Relaxed crystal structures

Sr2RhO4 (I41/acd), relaxed in r2SCAN:
{"group": "I4_1/acd", "origin": 2, "cell": {"a": 5.448, "c": 25.834}, "sites": [["Sr", "16d", 0, 0.25, 0.0508], ["Rh", "8a", 0, 0.25, 0.375], ["O", "16d", 0, 0.25, 0.2953], ["O", "16f", 0.2004, 0.4504, 0.125]]}

SrRhAl3Si3 (Pmm2), relaxed in r2SCAN:
{"group": "Pmm2", "cell": {"a": 4.293, "b": 4.191, "c": 8.026}, "sites": [["Sr", "1a", 0, 0, 0.5], ["Rh", "1a", 0, 0, 0.0214], ["Si", "1b", 0, 0.5, 0.1837], ["Al", "1b", 0, 0.5, 0.8498], ["Al", "1c", 0.5, 0, 0.1774], ["Al", "1c", 0.5, 0, 0.8448], ["Si", "1d", 0.5, 0.5, 0.3593], ["Si", "1d", 0.5, 0.5, 0.655]]}

SrRhAl4Ge2 (P4/mmm), relaxed in r2SCAN:
{"group": "P4/mmm", "cell": {"a": 4.219, "c": 8.516}, "sites": [["Sr", "1b", 0, 0, 0.5], ["Rh", "1a", 0, 0, 0], ["Al", "4i", 0, 0.5, 0.1614], ["Ge", "2h", 0.5, 0.5, 0.3502]]}

SrRh2Al4Si2 (P4/mmm), relaxed in r2SCAN:
{"group": "P4/mmm", "cell": {"a": 4.141, "c": 8.828}, "sites": [["Sr", "1b", 0, 0, 0.5], ["Rh", "1a", 0, 0, 0], ["Rh", "1c", 0.5, 0.5, 0], ["Al", "4i", 0, 0.5, 0.1736], ["Si", "2h", 0.5, 0.5, 0.3554]]}

Sr2Rh3Al10Si4 (I4/mmm), relaxed in r2SCAN:
{"group": "I4/mmm", "cell": {"a": 4.184, "c": 39.268}, "sites": [["Sr", "4e", 0, 0, 0.106], ["Rh", "2a", 0, 0, 0], ["Rh", "4e", 0, 0, 0.2111], ["Al", "8g", 0, 0.5, 0.0353], ["Al", "8g", 0, 0.5, 0.1778], ["Al", "4d", 0, 0.5, 0.25], ["Si", "4e", 0, 0, 0.4243], ["Si", "4e", 0, 0, 0.363]]}

SrRhGa4Si2 (P4/mmm), relaxed in r2SCAN:
{"group": "P4/mmm", "cell": {"a": 4.282, "c": 8.102}, "sites": [["Sr", "1b", 0, 0, 0.5], ["Rh", "1a", 0, 0, 0], ["Ga", "4i", 0, 0.5, 0.1693], ["Si", "2h", 0.5, 0.5, 0.3553]]}

Sr4YRh5Al20Si10 (P4/m), relaxed in r2SCAN:
{"group": "P4/m", "cell": {"a": 9.369, "c": 8.288}, "sites": [["Y", "1b", 0, 0, 0.5], ["Sr", "4k", 0.4012, 0.8008, 0.5], ["Rh", "1a", 0, 0, 0], ["Rh", "4j", 0.4003, 0.8007, 0], ["Al", "8l", 0.1996, 0.9, 0.1663], ["Al", "8l", 0.399, 0.2993, 0.1658], ["Al", "4i", 0, 0.5, 0.1664], ["Si", "8l", 0.2958, 0.0985, 0.357], ["Si", "2h", 0.5, 0.5, 0.3554]]}

SrRhAl4Si2 (R-3m), relaxed in r2SCAN:
{"group": "R-3m", "cell": {"a": 4.135, "c": 32.723}, "sites": [["Sr", "3b", 0, 0, 0.5], ["Rh", "3a", 0, 0, 0], ["Al", "6c", 0, 0, 0.3076], ["Al", "6c", 0, 0, 0.0776], ["Si", "6c", 0, 0, 0.2304]]}

SrRhAl4Si2 (P4/mmm), relaxed in r2SCAN:
{"group": "P4/mmm", "cell": {"a": 4.141, "c": 8.765}, "sites": [["Sr", "1b", 0, 0, 0.5], ["Rh", "1c", 0.5, 0.5, 0], ["Al", "4i", 0, 0.5, 0.1635], ["Si", "2h", 0.5, 0.5, 0.3394]]}
